Relaxed crystal structures

MoO(SO4) (P-1), relaxed in r2SCAN+U:
{"group": "P-1", "cell": {"a": 5.181, "b": 5.268, "c": 7.367, "alpha": 110.07, "beta": 108.97, "gamma": 92.44}, "sites": [["Mo", "1a", 0, 0, 0], ["Mo", "1g", 0, 0.5, 0.5], ["S", "2i", 0.396, 0.1415, 0.7522], ["O", "2i", 0.0645, 0.2954, 0.236], ["O", "2i", 0.2946, 0.1865, 0.9258], ["O", "2i", 0.2767, 0.8687, 0.5865], ["O", "2i", 0.2987, 0.8258, 0.164], ["O", "2i", 0.3351, 0.3565, 0.6688]]}

MoO(SO4) (P4/n), relaxed in r2SCAN+U:
{"group": "P4/n", "origin": 2, "cell": {"a": 6.344, "c": 4.004}, "sites": [["Mo", "2c", 0.25, 0.25, 0.2125], ["S", "2b", 0.25, 0.75, 0.5], ["O", "2c", 0.25, 0.25, 0.7876], ["O", "8g", 0.3215, 0.5719, 0.2915]]}

MoO(SO4) (P4/n), relaxed in r2SCAN+U:
{"group": "P4/n", "origin": 2, "cell": {"a": 6.452, "c": 7.776}, "sites": [["Mo", "2c", 0.25, 0.25, 0.1481], ["Mo", "2c", 0.25, 0.25, 0.6491], ["S", "4f", 0.25, 0.75, 0.2507], ["O", "2c", 0.25, 0.25, 0.3814], ["O", "2c", 0.25, 0.25, 0.9131], ["O", "8g", 0.3076, 0.5712, 0.1412], ["O", "8g", 0.3082, 0.5723, 0.6416]]}

MoO2 (I4/m), relaxed in r2SCAN+U:
{"group": "I4/m", "cell": {"a": 10.702, "c": 8.852}, "sites": [["Mo", "8h", 0.3376, 0.1679, 0], ["Mo", "16i", 0.3545, 0.1668, 0.352], ["O", "8h", 0.1443, 0.1878, 0], ["O", "16i", 0.1655, 0.2112, 0.334], ["O", "8h", 0.5305, 0.1631, 0], ["O", "16i", 0.5353, 0.1626, 0.3322]]}

Mo(SO4)S (P4/nmm), relaxed in r2SCAN+U:
{"group": "P4/nmm", "origin": 2, "cell": {"a": 6.567, "c": 9.4}, "sites": [["Mo", "2c", 0.25, 0.25, 0.1665], ["Mo", "2c", 0.25, 0.25, 0.6688], ["S", "2c", 0.25, 0.25, 0.4073], ["S", "2c", 0.25, 0.25, 0.9179], ["S", "4f", 0.75, 0.25, 0.2503], ["O", "8i", 0.25, 0.5715, 0.155], ["O", "8i", 0.25, 0.5712, 0.6548]]}

MoO(SO4) (P21/m), relaxed in r2SCAN+U:
{"group": "P2_1/m", "cell": {"a": 7.441, "b": 6.541, "c": 7.252, "beta": 90.99}, "sites": [["Mo", "2e", 0.1236, 0.25, 0.2516], ["Mo", "2e", 0.6231, 0.25, 0.2497], ["S", "2e", 0.8741, 0.25, 0.8585], ["S", "2e", 0.3747, 0.25, 0.6421], ["O", "2e", 0.7119, 0.25, 0.9702], ["O", "2e", 0.2074, 0.25, 0.5274], ["O", "2e", 0.0418, 0.25, 0.973], ["O", "2e", 0.5372, 0.25, 0.5278], ["O", "4f", 0.8756, 0.0708, 0.7354], ["O", "4f", 0.3756, 0.0714, 0.7641], ["O", "2e", 0.3572, 0.25, 0.1874], ["O", "2e", 0.8879, 0.25, 0.3108]]}
